Relaxed structures from a DFT study of gaseous Mo(Me-amd)2; name: bis(N,N'-dimethylacetamidinato)molybdenum

They can include metastable forms and fragments. An ion may have rearranged or come apart. Learned potentials proposed many of the starting structures.

The neutral form of Mo(Me-amd)2 (8 C, 18 H, 1 Mo and 4 N atoms, quintet), relaxed in ωB97X-D3(BJ):
31
pbc="F F F"
Mo -0.001 0 0
C 0.438 3.076 1.499
N 0.346 1.641 1.386
C 0.509 0.835 2.43
C 0.799 1.347 3.817
N 0.384 -0.444 2.097
C 0.513 -1.529 3.04
H 1.438 3.416 1.833
H -0.307 3.499 2.199
H 0.253 3.527 0.514
H -0.025 1.992 4.16
H 1.711 1.964 3.808
H 0.932 0.533 4.54
H -0.239 -1.486 3.851
H 1.514 -1.574 3.509
H 0.362 -2.48 2.509
C -0.512 1.529 -3.04
N -0.386 0.444 -2.097
C -0.512 -0.835 -2.43
C -0.801 -1.347 -3.817
N -0.348 -1.642 -1.386
C -0.437 -3.076 -1.5
H -0.363 2.48 -2.508
H -1.512 1.574 -3.512
H 0.242 1.486 -3.848
H -0.928 -0.533 -4.541
H 0.021 -1.996 -4.157
H -1.716 -1.959 -3.809
H -1.434 -3.417 -1.838
H -0.255 -3.528 -0.514
H 0.312 -3.498 -2.197

The cation of Mo(Me-amd)2 (8 C, 18 H, 1 Mo and 4 N atoms, charge +1, quartet), relaxed in ωB97X-D3(BJ):
31
pbc="F F F"
Mo 0.815 -0.039 -0.159
C -0.428 2.609 1.222
N 0.286 1.347 1.178
C 0.584 0.598 2.278
C 0.416 1.111 3.672
N 1.024 -0.582 1.912
C 1.492 -1.607 2.829
H 0.107 3.351 1.836
H -1.449 2.491 1.62
H -0.502 3.008 0.201
H -0.642 1.361 3.849
H 0.997 2.037 3.798
H 0.742 0.379 4.42
H 0.734 -1.848 3.591
H 2.422 -1.304 3.337
H 1.701 -2.523 2.261
C 0.45 1.521 -3.205
N 0.276 0.522 -2.164
C -0.37 -0.609 -2.32
C -1.094 -1.079 -3.54
N -0.294 -1.35 -1.178
C -1.08 -2.544 -0.93
H 0.93 2.407 -2.769
H -0.515 1.837 -3.632
H 1.095 1.153 -4.019
H -1.011 -0.364 -4.367
H -0.685 -2.05 -3.861
H -2.158 -1.233 -3.302
H -2.161 -2.33 -0.917
H -0.8 -2.954 0.05
H -0.882 -3.318 -1.689

The anion of Mo(Me-amd)2 (8 C, 18 H, 1 Mo and 4 N atoms, charge -1, doublet), relaxed in ωB97X-D3(BJ):
31
pbc="F F F"
Mo -1.202 -0.61 -0.24
C -0.624 2.412 -0.019
N -1.416 1.304 0.462
C -0.861 0.512 1.48
C 0.283 0.95 2.355
N -1.771 -0.491 1.801
C -1.351 -1.473 2.775
H 0.427 2.14 -0.251
H -0.602 3.252 0.706
H -1.072 2.795 -0.951
H -0.068 1.645 3.143
H 1.06 1.464 1.772
H 0.753 0.09 2.853
H -2.048 -2.328 2.743
H -1.372 -1.074 3.812
H 1.311 -2.675 0.998
C -1.03 0.267 -3.249
N -0.788 -0.806 -2.312
C 0.39 -0.751 -1.575
C 1.622 0.016 -1.974
N 0.395 -1.823 -0.668
C 1.542 -1.948 0.202
H -2.086 0.234 -3.566
H -0.411 0.172 -4.167
H -0.85 1.285 -2.839
H 2.218 -0.555 -2.714
H 1.358 0.98 -2.432
H 2.265 0.223 -1.107
H 2.434 -2.325 -0.341
H -0.332 -1.884 2.605
H 1.828 -0.999 0.701
